Relaxed crystal structures

BeAlWN3 (P3m1), relaxed in r2SCAN:
{"group": "P3m1", "cell": {"a": 2.93, "c": 7.546}, "sites": [["W", "1a", 0, 0, 0], ["N", "1b", "1/3", "2/3", 0.1829], ["Be", "1c", "2/3", "1/3", 0.2904], ["N", "1c", "2/3", "1/3", 0.5038], ["Al", "1b", "1/3", "2/3", 0.5895], ["N", "1b", "1/3", "2/3", 0.8384]]}

Be2W2BN5 (R3m), relaxed in r2SCAN:
{"group": "R3m", "cell": {"a": 2.8, "c": 36.603}, "sites": [["W", "3a", 0, 0, 0], ["N", "3a", 0, 0, 0.3719], ["Be", "3a", 0, 0, 0.7271], ["N", "3a", 0, 0, 0.771], ["W", "3a", 0, 0, 0.1386], ["N", "3a", 0, 0, 0.8439], ["Be", "3a", 0, 0, 0.5324], ["N", "3a", 0, 0, 0.5772], ["B", "3a", 0, 0, 0.257], ["N", "3a", 0, 0, 0.299]]}

BeWN2 (R3m), relaxed in B3LYP:
{"group": "R3m", "cell": {"a": 2.865, "c": 15.207}, "sites": [["W", "3a", 0, 0, 0], ["N", "3a", 0, 0, 0.7594], ["N", "3a", 0, 0, 0.585], ["Be", "3a", 0, 0, 0.4785]]}

ZnWN2 (P-6m2), relaxed in B3LYP:
{"group": "P-6m2", "cell": {"a": 2.978, "c": 6.13}, "sites": [["W", "1a", 0, 0, 0], ["N", "2h", "1/3", "2/3", 0.1986], ["Zn", "1d", "1/3", "2/3", 0.5]]}

MgBeW2N4 (R3m), relaxed in B3LYP:
{"group": "R3m", "cell": {"a": 2.904, "c": 31.197}, "sites": [["W", "3a", 0, 0, 0], ["N", "3a", 0, 0, 0.3772], ["Be", "3a", 0, 0, 0.7392], ["N", "3a", 0, 0, 0.7891], ["W", "3a", 0, 0, 0.1622], ["N", "3a", 0, 0, 0.8716], ["Mg", "3a", 0, 0, 0.5781], ["N", "3a", 0, 0, 0.2923]]}
